Relaxed point defects in Ba4Sn3O10 (I4/mmm)

Each is one defect in a periodic cell, named by the atoms that it adds and removes. Nearby atoms may have rearranged, and its site needn't be the most stable one. Unless it was free, the lattice is the bulk crystal's, which may come from another functional.

One O vacancy (Ba20O49Sn15, charge +2), loosely relaxed in r2SCAN:
84
Lattice="8.2862 4.1431 0 4.1431 -8.2862 0 2.0716 2.0716 -14.9147" pbc="T T T"
O 6.214 4.142 -14.913
O 6.209 -4.207 -14.765
O 12.49 -2.078 -14.771
O 4.083 2.076 -14.773
O 10.364 4.204 -14.762
Ba 8.334 -4.088 -12.873
O 10.328 -2.071 -12.856
O 6.216 -2.042 -12.855
Ba 4.2 -0.049 -12.872
Ba 8.286 -0.001 -12.873
Ba 12.373 0.046 -12.873
O 10.358 2.039 -12.857
O 6.242 2.068 -12.856
Ba 8.238 4.086 -12.874
O 6.214 -4.21 -10.943
O 12.496 -2.073 -10.941
O 4.08 2.072 -10.941
O 10.361 4.207 -10.946
O 10.357 -4.145 -10.815
O 4.145 -2.074 -10.81
Sn 6.223 -2.088 -10.791
O 8.289 -2.08 -10.787
Sn 10.373 -2.068 -10.793
O 6.21 -0.005 -10.786
O 10.364 0 -10.788
Sn 6.2 2.064 -10.794
O 8.285 2.074 -10.792
Sn 10.353 2.083 -10.795
Sn 6.218 -6.216 -10.585
Ba 8.283 -0.003 -8.867
Ba 4.11 -4.107 -8.822
Ba 8.325 -4.101 -8.821
O 10.43 -2.079 -8.75
Ba 4.181 -0.043 -8.823
O 10.368 2.14 -8.751
Ba 8.25 4.108 -8.839
O 6.204 -2.144 -8.745
O 6.139 2.08 -8.75
O 6.222 -6.213 -8.613
O 4.145 -4.116 -6.19
O 8.283 -4.122 -6.19
O 4.17 -0.029 -6.19
O 8.275 -0.019 -6.205
O 8.273 4.131 -6.246
Ba 10.358 -2.056 -6.069
Ba 6.196 2.057 -6.066
Ba 10.359 2.07 -6.067
Ba 6.227 -6.206 -6.031
Ba 6.223 -2.085 -6.048
Sn 8.28 4.14 -4.209
O 4.142 -6.218 -4.136
Sn 4.147 -4.15 -4.135
O 6.224 -4.143 -4.069
Sn 8.298 -4.135 -4.136
O 10.359 -4.139 -4.133
O 4.142 -2.083 -4.061
O 8.29 -2.061 -4.067
O 2.067 -0.01 -4.137
Sn 4.137 -0.011 -4.135
O 6.207 -0.002 -4.07
Sn 8.279 0.009 -4.145
O 10.356 0.001 -4.097
O 4.146 2.07 -4.097
O 8.279 2.072 -4.139
Ba 6.249 -6.185 -2.082
Ba 2.099 -2.105 -2.087
Ba 10.328 -2.038 -2.086
Ba 6.182 2.038 -2.088
O 8.285 4.139 -2.149
O 4.132 -4.217 -2.045
O 8.354 -4.155 -2.046
Ba 6.217 -2.073 -2.042
O 4.075 0.011 -2.045
O 8.297 0.07 -2.046
Sn 8.286 4.141 -0.184
Sn 4.147 -4.151 -0.001
O 6.211 -4.156 -0.016
O 2.072 -4.144 0.001
Sn 8.294 -4.14 -0.002
O 4.135 -2.07 -0.017
O 8.294 -2.076 -0.017
Sn 4.136 -0.006 -0.001
O 6.218 0.01 -0.014
Sn 8.283 0.006 -0.002

One O vacancy (Ba20O49Sn15, charge +1, atomic moments summing to 0.7 μB), relaxed in r2SCAN:
84
Lattice="8.2862 4.1431 0 4.1431 -8.2862 0 2.0716 2.0716 -14.9147" pbc="T T T"
O 6.216 -4.152 -14.819
O 12.435 -2.073 -14.827
O 4.137 2.069 -14.826
O 10.356 4.149 -14.82
Ba 8.334 -4.096 -12.877
O 10.321 -2.065 -12.853
O 6.225 -2.035 -12.852
Ba 4.192 -0.05 -12.876
Ba 8.286 -0.001 -12.872
Ba 12.382 0.047 -12.876
O 10.349 2.033 -12.854
O 6.252 2.062 -12.854
Ba 8.238 4.094 -12.876
O 6.216 -4.173 -10.913
O 12.458 -2.072 -10.908
O 4.117 2.07 -10.909
O 10.359 4.17 -10.915
O 10.357 -4.144 -10.809
O 4.144 -2.073 -10.807
Sn 6.219 -2.076 -10.788
O 8.287 -2.076 -10.777
Sn 10.361 -2.071 -10.789
O 6.214 -0.001 -10.778
O 10.359 -0.001 -10.78
Sn 6.212 2.069 -10.789
O 8.286 2.073 -10.779
Sn 10.355 2.073 -10.79
Sn 6.217 -6.216 -10.688
Ba 8.285 -0.001 -8.855
Ba 4.132 -4.131 -8.842
Ba 8.299 -4.13 -8.841
Ba 4.157 -0.017 -8.843
Ba 8.274 4.131 -8.848
O 6.218 -6.215 -8.68
O 6.2 -2.121 -8.733
O 10.406 -2.084 -8.735
O 6.165 2.084 -8.735
O 10.371 2.118 -8.736
O 4.146 -4.133 -6.196
O 8.289 -4.13 -6.196
O 4.156 -0.017 -6.196
O 8.278 -0.007 -6.199
O 8.28 4.135 -6.217
Ba 6.218 -2.079 -6.051
Ba 10.361 -2.068 -6.059
Ba 6.208 2.067 -6.059
Ba 10.358 2.074 -6.059
Ba 6.218 -6.214 -6.044
Sn 8.284 4.141 -4.158
O 4.144 -6.22 -4.123
Sn 4.145 -4.148 -4.136
O 6.219 -4.147 -4.094
Sn 8.292 -4.141 -4.137
O 10.361 -4.142 -4.116
O 4.141 -2.077 -4.084
O 8.29 -2.068 -4.087
O 2.068 -0.005 -4.124
Sn 4.141 -0.005 -4.136
O 6.211 0.001 -4.089
Sn 8.284 0.003 -4.139
O 10.357 -0.001 -4.109
O 4.145 2.07 -4.112
O 8.284 2.073 -4.119
Ba 6.226 -6.206 -2.065
O 4.133 -4.185 -2.059
O 8.319 -4.156 -2.06
Ba 2.081 -2.084 -2.066
Ba 6.216 -2.073 -2.056
Ba 10.349 -2.061 -2.066
O 4.107 0.012 -2.06
O 8.298 0.037 -2.059
Ba 6.203 2.06 -2.065
O 8.289 4.142 -2.073
Sn 8.285 4.141 -0.055
O 2.072 -4.144 0.001
Sn 4.146 -4.14 -0.004
O 6.214 -4.147 -0.021
Sn 8.281 -4.142 -0.005
O 4.144 -2.072 -0.023
O 8.286 -2.074 -0.021
Sn 4.148 -0.004 -0.005
O 6.215 0.001 -0.022
Sn 8.283 -0.007 -0.005
O 4.143 2.07 -0.001

One Ba vacancy (Ba19O50Sn15, charge -2), loosely relaxed in r2SCAN:
84
Lattice="8.2862 4.1431 0 4.1431 -8.2862 0 2.0716 2.0716 -14.9147" pbc="T T T"
O 6.22 -4.145 -14.899
O 10.359 -4.141 -14.904
O 4.147 -2.078 -14.895
O 8.286 -2.074 -14.91
O 12.432 -2.071 -14.907
O 10.355 -0.003 -14.9
O 4.15 2.072 -14.9
O 8.29 2.074 -14.901
O 10.366 4.141 -14.892
O 6.217 -6.214 -12.869
Ba 8.293 -4.139 -12.878
O 6.22 -2.053 -12.858
O 10.341 -2.075 -12.859
Ba 4.153 -0.004 -12.872
Ba 8.286 -0.001 -12.877
Ba 12.428 0 -12.871
O 6.235 2.071 -12.858
O 10.361 2.051 -12.853
Ba 8.285 4.139 -12.874
O 6.22 -4.134 -10.852
O 12.422 -2.073 -10.851
O 4.155 2.071 -10.851
O 10.36 4.132 -10.852
Sn 6.217 -6.217 -10.814
O 10.36 -4.145 -10.788
O 4.146 -2.073 -10.787
Sn 6.214 -2.071 -10.775
O 8.291 -2.071 -10.795
Sn 10.359 -2.078 -10.776
O 6.219 -0.002 -10.797
O 10.358 0 -10.796
Sn 6.219 2.075 -10.776
O 8.287 2.068 -10.795
Sn 10.364 2.069 -10.773
O 6.217 -6.215 -8.805
Ba 4.209 -4.201 -8.791
Ba 8.236 -4.203 -8.785
Ba 8.286 -0.002 -8.829
Ba 4.084 0.055 -8.789
Ba 8.342 4.203 -8.786
O 6.232 -2.097 -8.723
O 10.388 -2.054 -8.723
O 6.189 2.054 -8.723
O 10.344 2.096 -8.721
O 4.03 -3.993 -6.208
O 8.441 -4.026 -6.209
O 4.264 -0.147 -6.209
O 8.291 0 -6.208
O 8.138 4.025 -6.208
Ba 6.226 -2.107 -6.055
Ba 10.393 -2.072 -6.055
Ba 6.184 2.069 -6.058
Ba 10.355 2.111 -6.052
Sn 4.171 -4.159 -4.184
Sn 8.273 -4.164 -4.186
Sn 4.123 0.021 -4.186
Sn 8.309 4.168 -4.186
O 4.074 -6.209 -4.062
O 6.223 -4.07 -4.061
O 10.363 -4.143 -4.051
O 4.147 -2.07 -4.052
O 8.305 -2.065 -4.085
O 2.071 -0.073 -4.062
O 6.223 -0.014 -4.088
Sn 8.289 0 -4.146
O 10.356 0.015 -4.092
O 4.222 2.069 -4.062
O 8.273 2.066 -4.086
Ba 6.218 -6.214 -2.148
O 4.143 -4.155 -2.067
O 8.279 -4.146 -2.068
Ba 2.085 -2.076 -2.093
Ba 6.207 -2.07 -2.091
Ba 10.359 -2.081 -2.092
O 4.147 0.015 -2.068
O 8.291 -0.001 -2.05
Ba 6.221 2.081 -2.089
O 8.302 4.142 -2.067
Sn 4.147 -4.147 -0.019
Sn 8.283 -4.145 -0.019
O 4.146 -2.07 0
Sn 0.009 0 -0.022
Sn 4.147 0.004 -0.019
Sn 8.289 -0.002 -0.006

One Sn vacancy (Ba20O50Sn14, charge -4), loosely relaxed in r2SCAN:
84
Lattice="8.2862 4.1431 0 4.1431 -8.2862 0 2.0716 2.0716 -14.9147" pbc="T T T"
O 12.271 -2.046 -14.912
O 10.311 0.016 -14.913
Sn 10.365 2.023 -14.913
Ba 8.144 -4.296 -13.011
Ba 12.584 -0.139 -13.012
Ba 3.99 0.143 -13.007
Ba 8.426 4.298 -13.008
Ba 8.284 0.002 -12.856
O 10.317 -2.053 -12.808
O 6.234 -2.031 -12.809
O 10.339 2.031 -12.807
O 6.253 2.055 -12.809
O 6.215 -6.213 -12.655
Sn 6.201 -2.053 -10.778
Sn 10.343 -2.083 -10.774
Sn 6.23 2.085 -10.776
Sn 10.369 2.055 -10.773
Sn 6.218 -6.215 -10.696
O 6.213 -4.113 -10.703
O 10.358 -4.142 -10.748
O 4.142 -2.073 -10.747
O 8.275 -2.055 -10.737
O 12.402 -2.073 -10.707
O 6.23 0.013 -10.741
O 10.342 -0.011 -10.738
O 4.172 2.076 -10.705
O 8.297 2.057 -10.742
O 10.361 4.115 -10.707
Ba 4.124 -4.135 -8.867
Ba 8.293 -4.134 -8.867
Ba 4.158 -0.002 -8.87
Ba 8.286 0.006 -8.854
Ba 8.28 4.127 -8.878
O 6.211 -6.214 -8.656
O 10.323 -2.086 -8.685
O 6.204 -2.037 -8.693
O 10.369 2.042 -8.684
O 6.249 2.086 -8.686
O 8.289 4.141 -6.259
O 8.248 -4.154 -6.227
O 4.131 -4.112 -6.228
O 4.175 0.019 -6.228
O 8.301 -0.035 -6.22
Ba 6.208 -2.07 -6.061
Ba 6.217 -6.201 -6.034
Ba 10.347 -2.071 -6.043
Ba 6.207 2.06 -6.046
Ba 10.379 2.07 -6.043
O 4.139 -6.184 -4.206
O 6.204 -4.126 -4.172
O 10.329 -4.146 -4.209
O 4.159 -2.059 -4.175
O 8.271 -2.083 -4.173
O 2.098 0.004 -4.206
O 6.225 -0.015 -4.174
O 10.357 0.002 -4.167
O 8.288 2.044 -4.209
O 4.142 2.072 -4.167
Sn 8.284 4.146 -4.219
Sn 8.271 -4.156 -4.137
Sn 4.131 -4.124 -4.139
Sn 4.157 0.013 -4.139
Sn 8.298 -0.016 -4.135
O 8.284 4.143 -2.259
O 4.161 -4.102 -2.106
O 8.248 -4.124 -2.104
Ba 6.214 -2.071 -2.057
O 4.183 -0.017 -2.106
O 8.268 -0.039 -2.103
Ba 6.074 -6.369 -1.904
Ba 10.51 -2.213 -1.902
Ba 1.92 -1.927 -1.907
Ba 6.351 2.228 -1.905
O 4.17 -6.055 0
Sn 8.239 -4.151 0.001
O 2.071 -4.141 0.001
Sn 4.135 -4.095 0
O 6.231 -4.092 -0.001
O 4.188 -2.087 0
O 2.229 -0.027 0
Sn 4.19 0.008 0
O 6.198 -0.049 0.001
O 8.259 1.912 0
O 4.143 2.072 0.001

One Sn vacancy (Ba20O50Sn14, charge -3, atomic moments summing to 0.9 μB), loosely relaxed in r2SCAN:
84
Lattice="8.2862 4.1431 0 4.1431 -8.2862 0 2.0716 2.0716 -14.9147" pbc="T T T"
O 12.267 -2.106 -14.913
O 10.341 0.006 -14.913
Ba 8.136 -4.278 -12.972
Ba 12.566 -0.123 -12.969
Ba 4.007 0.125 -12.969
Ba 8.438 4.282 -12.974
O 10.321 -2.056 -12.822
O 6.229 -2.031 -12.817
Ba 8.287 0.001 -12.839
O 10.344 2.033 -12.816
O 6.249 2.056 -12.823
O 6.217 -6.214 -12.662
O 10.358 -4.142 -10.768
O 4.143 -2.073 -10.766
Sn 6.203 -2.052 -10.777
O 8.275 -2.055 -10.754
Sn 10.342 -2.085 -10.779
O 6.226 0.016 -10.757
O 10.346 -0.014 -10.755
Sn 6.232 2.087 -10.78
O 8.298 2.057 -10.756
Sn 10.37 2.053 -10.776
Sn 6.218 -6.214 -10.696
O 6.212 -4.115 -10.716
O 12.404 -2.074 -10.724
O 4.171 2.076 -10.719
O 10.365 4.116 -10.719
Ba 4.124 -4.134 -8.863
Ba 8.296 -4.122 -8.863
Ba 4.16 -0.008 -8.862
Ba 8.278 4.126 -8.876
Ba 8.287 0 -8.85
O 6.214 -6.213 -8.66
O 10.33 -2.086 -8.695
O 6.2 -2.037 -8.697
O 10.37 2.041 -8.693
O 6.246 2.087 -8.695
O 8.285 4.144 -6.253
O 8.255 -4.157 -6.218
O 4.131 -4.11 -6.22
O 4.171 0.015 -6.218
O 8.298 -0.032 -6.216
Ba 6.216 -2.071 -6.063
Ba 10.337 -2.06 -6.052
Ba 10.374 2.064 -6.05
Ba 6.224 -6.196 -6.037
Ba 6.203 2.052 -6.05
O 4.134 -6.186 -4.196
O 6.202 -4.127 -4.156
O 10.329 -4.146 -4.195
O 4.154 -2.056 -4.159
O 8.274 -2.086 -4.156
O 2.096 0.004 -4.19
O 6.225 -0.015 -4.159
O 8.288 2.045 -4.197
Sn 8.283 4.144 -4.217
Sn 8.268 -4.156 -4.133
Sn 4.13 -4.123 -4.137
Sn 4.158 0.016 -4.134
Sn 8.297 -0.018 -4.136
O 10.357 0.004 -4.147
O 4.142 2.073 -4.144
O 8.283 4.144 -2.251
O 4.156 -4.103 -2.097
O 8.252 -4.126 -2.09
Ba 6.214 -2.071 -2.074
O 4.179 -0.015 -2.091
O 8.272 -0.039 -2.096
Ba 6.062 -6.352 -1.94
Ba 10.493 -2.195 -1.945
Ba 1.933 -1.946 -1.945
Ba 6.364 2.209 -1.941
O 4.148 -6.063 0.001
O 2.071 -4.142 0.001
Sn 4.127 -4.089 0.001
O 6.212 -4.103 -0.001
Sn 8.216 -4.14 0.001
O 4.16 -2.076 0
Sn 8.302 -0.052 0.001
O 2.234 0.036 0
Sn 4.213 -0.002 0.001
O 6.217 -0.039 0.001
O 8.281 1.921 0
O 4.143 2.072 0

One interstitial O atom (Ba20O51Sn15, charge -2), loosely relaxed in r2SCAN:
86
Lattice="8.2862 4.1431 0 4.1431 -8.2862 0 2.0716 2.0716 -14.9147" pbc="T T T"
Sn 10.358 -2.078 -14.913
O 6.204 0.006 -14.892
O 4.142 2.073 -14.904
Sn 6.219 2.07 -14.913
O 12.426 2.065 -14.901
O 6.218 4.135 -14.888
O 10.361 4.138 -14.896
O 6.158 -6.207 -12.877
Ba 8.282 -4.143 -12.872
O 6.268 -2.082 -12.876
O 10.361 -2.066 -12.863
Ba 4.142 0 -12.882
Ba 12.433 -0.006 -12.871
O 6.266 2.065 -12.858
O 10.308 2.068 -12.86
Ba 8.292 0.001 -12.847
Ba 8.282 4.139 -12.848
O 4.179 -2.071 -10.987
O 4.109 2.067 -10.989
O 10.366 -4.136 -10.85
O 8.288 -2.121 -10.857
O 12.428 -2.025 -10.855
Sn 6.205 -6.221 -10.794
O 6.215 -4.144 -10.819
Sn 6.225 -2.068 -10.792
Sn 10.358 -2.073 -10.771
O 6.226 -0.001 -10.835
O 10.35 -0.009 -10.845
Sn 6.189 2.076 -10.79
O 8.288 2.07 -10.76
Sn 10.386 2.064 -10.788
O 10.349 4.14 -10.837
Ba 4.152 -4.159 -8.862
Ba 8.279 -4.135 -8.861
Ba 4.145 0.002 -8.868
Ba 8.289 0.045 -8.774
O 10.724 2.036 -8.806
O 5.853 2.108 -8.808
Ba 8.282 4.099 -8.774
O 6.271 -6.206 -8.739
O 6.162 -2.083 -8.736
O 10.354 -2.073 -8.72
O 8.287 2.071 -7.452
O 4.156 -4.205 -6.177
O 8.275 -4.087 -6.177
O 4.145 -0.002 -6.194
Ba 6.233 -6.206 -6.056
Ba 6.2 -2.083 -6.052
O 8.25 -0.368 -6.107
Ba 6.251 2.069 -6.141
Ba 10.321 2.072 -6.141
O 8.327 4.509 -6.106
Ba 10.358 -2.077 -6.044
O 8.287 2.069 -4.154
Sn 8.291 -4.153 -4.122
O 10.361 -4.155 -4.079
Sn 4.139 -4.136 -4.122
O 6.214 -4.146 -4.092
O 4.192 -2.072 -4.058
O 2.08 -0.01 -4.071
Sn 4.145 -0.001 -4.143
O 6.209 0.007 -4.067
Sn 8.283 -0.03 -4.123
O 10.357 0.008 -4.083
O 4.095 2.069 -4.058
Sn 8.293 4.169 -4.123
O 4.144 -6.182 -3.919
O 8.285 -2.108 -3.924
Ba 2.069 -2.071 -2.067
O 4.137 -0.001 -2.051
O 8.297 0.046 -2.052
Ba 6.216 2.066 -2.067
O 8.29 4.086 -2.053
Ba 6.221 -6.213 -2.041
O 8.284 -4.202 -2.041
O 4.138 -4.082 -2.038
Ba 6.212 -2.077 -2.041
Ba 10.357 -2.072 -2.037
O 4.143 -6.218 -0.024
Sn 4.145 -4.138 0
O 6.219 -4.137 -0.013
O 10.354 -4.149 -0.024
O 8.289 -2.072 -0.009
O 6.216 -0.005 -0.021
Sn 8.282 -0.001 0.001
Sn 8.282 4.135 -0.003

One interstitial O atom (Ba20O51Sn15, charge -1, atomic moments summing to 0.8 μB), relaxed in r2SCAN:
86
Lattice="8.2862 4.1431 0 4.1431 -8.2862 0 2.0716 2.0716 -14.9147" pbc="T T T"
O 4.14 -2.075 -14.895
O 6.21 0.006 -14.903
O 4.143 2.074 -14.9
Sn 6.219 2.074 -14.913
O 6.214 4.143 -14.907
O 10.364 4.142 -14.908
O 6.161 -6.207 -12.872
Ba 8.281 -4.148 -12.874
O 6.256 -2.086 -12.874
O 10.373 -2.068 -12.864
Ba 4.141 -0.003 -12.878
Ba 8.293 -0.006 -12.86
Ba 12.432 -0.011 -12.874
O 6.265 2.062 -12.859
O 10.308 2.062 -12.858
Ba 8.287 4.137 -12.858
O 10.376 -4.151 -10.851
O 4.169 -2.083 -10.944
O 8.289 -2.131 -10.856
O 4.117 2.059 -10.942
Sn 6.205 -6.233 -10.789
O 6.202 -4.159 -10.813
Sn 6.217 -2.087 -10.801
Sn 10.366 -2.094 -10.784
O 12.429 -2.079 -10.8
O 6.224 -0.012 -10.831
O 10.363 -0.02 -10.825
Sn 6.195 2.066 -10.793
Sn 10.382 2.06 -10.789
O 10.343 4.133 -10.839
O 8.29 2.047 -10.736
Ba 8.273 -4.159 -8.87
Ba 4.147 -4.15 -8.862
Ba 8.289 -0.059 -8.867
Ba 4.151 0.003 -8.878
O 5.955 2.129 -8.788
O 10.63 2.087 -8.784
Ba 8.286 4.033 -8.779
O 6.249 -6.232 -8.73
O 6.186 -2.082 -8.741
O 10.349 -2.1 -8.727
O 8.287 1.83 -7.271
O 4.161 -4.154 -6.176
O 8.269 -4.104 -6.18
O 8.264 -0.205 -6.162
O 4.153 0.018 -6.179
O 8.299 4.424 -6.152
Ba 6.201 -6.199 -6.055
Ba 6.22 -2.067 -6.054
Ba 10.365 -2.062 -6.051
Ba 6.143 2.091 -6.083
Ba 10.432 2.094 -6.084
Sn 4.148 -4.13 -4.116
O 6.215 -4.128 -4.088
Sn 8.282 -4.129 -4.12
O 10.352 -4.133 -4.092
O 4.193 -2.059 -4.065
O 2.077 0 -4.09
Sn 4.144 0.014 -4.12
O 6.213 0.03 -4.08
Sn 8.285 0.02 -4.128
O 10.36 0.031 -4.106
O 4.099 2.085 -4.059
O 8.284 2.089 -4.128
Sn 8.289 4.166 -4.139
O 4.142 -6.183 -3.991
O 8.282 -2.062 -4.042
O 8.286 -4.143 -2.051
Ba 2.07 -2.06 -2.052
O 4.132 0.007 -2.05
O 8.305 0.027 -2.058
Ba 6.216 2.084 -2.053
O 8.293 4.119 -2.061
Ba 6.215 -6.208 -2.043
O 4.131 -4.1 -2.044
Ba 6.216 -2.063 -2.044
Ba 10.358 -2.063 -2.046
O 4.142 -6.213 -0.022
Sn 4.145 -4.137 -0.001
O 6.219 -4.135 -0.014
Sn 8.286 -4.142 -0.001
O 10.355 -4.146 -0.027
O 8.287 -2.068 -0.003
O 6.217 0.003 -0.028
Sn 8.284 0.001 0
Sn 8.282 4.142 -0.005

One interstitial Ba atom (Ba21O50Sn15, charge +2), loosely relaxed in r2SCAN:
86
Lattice="8.2862 4.1431 0 4.1431 -8.2862 0 2.0716 2.0716 -14.9147" pbc="T T T"
O 4.154 2.064 -14.904
Sn 6.224 2.067 -14.889
O 12.412 2.071 -14.901
O 10.362 4.14 -14.893
O 6.231 -6.213 -12.905
Ba 8.297 -4.156 -12.921
O 6.2 -2.081 -12.896
O 10.358 -2.052 -12.911
Ba 4.138 -0.004 -12.892
Ba 8.279 -0.014 -12.926
Ba 12.413 0.009 -12.926
Ba 8.304 4.159 -12.928
O 6.348 2.057 -12.822
O 10.23 2.073 -12.834
Sn 6.264 -6.18 -10.877
O 6.215 -4.144 -10.874
O 8.28 -2.192 -10.917
O 4.112 -2.072 -10.874
Sn 6.169 -2.108 -10.866
Sn 10.359 -2.072 -10.899
O 12.438 -1.954 -10.92
O 4.179 2.071 -10.875
O 10.428 -4.143 -10.84
O 6.244 -0.024 -10.813
O 10.288 -0.001 -10.829
Sn 6.246 2.065 -10.752
Sn 10.328 2.075 -10.761
O 10.332 4.164 -10.82
O 8.287 2.073 -10.384
Ba 8.264 -0.492 -9.027
Ba 8.313 4.639 -9.035
Ba 8.267 -4.201 -8.9
Ba 4.159 -4.081 -8.902
Ba 4.14 -0.003 -8.894
O 6.245 -6.156 -8.797
O 6.186 -2.132 -8.788
O 10.359 -2.074 -8.814
O 6.029 2.069 -8.667
O 10.538 2.077 -8.67
Ba 8.284 2.061 -7.481
O 8.281 -0.183 -6.273
O 8.284 4.319 -6.282
O 4.209 -4.175 -6.157
O 8.22 -4.116 -6.159
O 4.145 -0.005 -6.121
Ba 6.159 -6.205 -6.048
Ba 6.264 -2.084 -6.044
Ba 10.359 -2.073 -6.047
Ba 2.566 -2.095 -5.91
Ba 5.722 2.085 -5.907
O 8.282 2.072 -4.559
Sn 8.288 0.033 -4.184
Sn 8.279 4.111 -4.192
O 4.143 -6.249 -4.071
Sn 4.174 -4.19 -4.08
O 10.335 -4.167 -4.134
O 6.21 -4.146 -4.061
Sn 8.248 -4.097 -4.085
O 8.281 -2.039 -4.077
O 2.068 -0.069 -4.114
O 10.376 0.023 -4.142
O 6.211 0.066 -4.099
O 4.259 -2.081 -4.022
Sn 4.138 0 -4.034
O 4.023 2.08 -4.026
O 8.297 -4.129 -2.056
Ba 10.351 -2.067 -2.053
O 8.31 0.121 -2.112
O 8.286 4.014 -2.118
Ba 6.208 -6.237 -2.023
O 4.109 -4.159 -2.048
Ba 2.082 -2.085 -2.008
Ba 6.223 -2.052 -2.027
O 4.128 0.002 -2.021
Ba 6.206 2.076 -2.019
O 4.139 -6.232 -0.053
O 6.217 0 -0.056
Sn 4.137 -4.152 -0.013
O 6.211 -4.137 -0.019
Sn 8.283 -4.139 -0.026
O 10.36 -4.149 -0.024
O 4.133 -2.075 -0.005
O 8.287 -2.054 -0.04
Sn 8.277 0.009 -0.017
O 4.153 2.069 0
Sn 8.289 4.132 -0.041

One interstitial Sn atom (Ba20O50Sn16, charge +4), loosely relaxed in r2SCAN:
86
Lattice="8.2862 4.1431 0 4.1431 -8.2862 0 2.0716 2.0716 -14.9147" pbc="T T T"
O 6.211 -4.149 -14.877
O 12.435 -2.076 -14.909
O 10.353 0.005 -14.887
Sn 2.087 2.072 -14.909
O 4.169 2.052 -14.897
Sn 10.343 2.071 -14.9
O 12.41 2.082 -14.892
Ba 8.269 -0.048 -12.954
O 6.295 -6.268 -12.862
Ba 8.304 -4.151 -12.926
O 10.346 -2.086 -12.911
O 6.149 -2.029 -12.873
Ba 4.145 -0.006 -12.89
Ba 12.412 0.007 -12.92
Ba 8.297 4.187 -12.946
O 6.343 2.05 -12.832
O 10.219 2.103 -12.82
Sn 6.277 -6.174 -10.851
O 6.217 -4.146 -10.888
O 8.278 -2.222 -10.934
Sn 6.155 -2.118 -10.859
Sn 10.358 -2.074 -10.912
O 12.438 -1.927 -10.937
O 10.449 -4.169 -10.795
O 6.241 -0.012 -10.757
O 10.267 0.021 -10.799
Sn 6.27 2.059 -10.793
Sn 10.301 2.08 -10.789
O 4.062 -2.06 -10.712
O 4.225 2.055 -10.707
O 10.333 4.152 -10.743
O 8.285 2.069 -10.264
Ba 8.252 -0.57 -9.023
Ba 8.317 4.713 -9.02
Ba 8.285 -4.198 -8.88
Ba 4.147 -4.091 -8.879
O 6.238 -6.116 -8.78
O 6.189 -2.171 -8.786
O 10.357 -2.071 -8.824
Ba 4.148 -0.003 -8.84
O 6.355 2.05 -8.551
O 10.218 2.09 -8.549
Sn 8.285 2.07 -7.87
O 8.298 0.493 -6.576
O 8.272 3.648 -6.574
O 8.248 -4.154 -6.183
O 4.178 -4.132 -6.18
Ba 6.265 -6.177 -6.055
Ba 6.154 -2.106 -6.057
Ba 10.358 -2.073 -6.078
O 4.144 -0.001 -6.137
Ba 2.312 -2.072 -5.86
Ba 5.973 2.07 -5.862
O 4.141 -6.304 -4.336
O 8.282 -1.984 -4.339
O 10.383 -4.108 -4.188
O 2.032 -0.001 -4.165
O 6.252 0.003 -4.156
O 10.329 -0.037 -4.198
Sn 4.162 -4.189 -4.121
O 6.211 -4.145 -4.09
Sn 8.26 -4.097 -4.127
Sn 4.14 0.001 -4.074
O 8.284 2.072 -4.066
O 4.189 -2.085 -4.031
Sn 8.286 0.042 -4.045
O 4.092 2.086 -4.034
Sn 8.286 4.101 -4.049
O 4.086 -4.254 -2.092
O 8.327 -4.037 -2.1
O 4.134 0.002 -2.061
Ba 6.227 -6.22 -2.023
Ba 2.086 -2.082 -1.978
Ba 6.2 -2.067 -2.029
Ba 10.354 -2.072 -2.016
O 8.304 -0.045 -2.039
Ba 6.202 2.079 -1.989
O 8.295 4.19 -2.039
O 8.286 -6.207 -0.037
Sn 4.128 -4.159 -0.017
O 6.204 -4.146 -0.036
Sn 8.283 -4.132 -0.038
O 4.149 -2.086 -0.041
Sn 4.157 -0.005 0.001
O 6.21 0.009 -0.042
O 8.287 2.071 -0.022
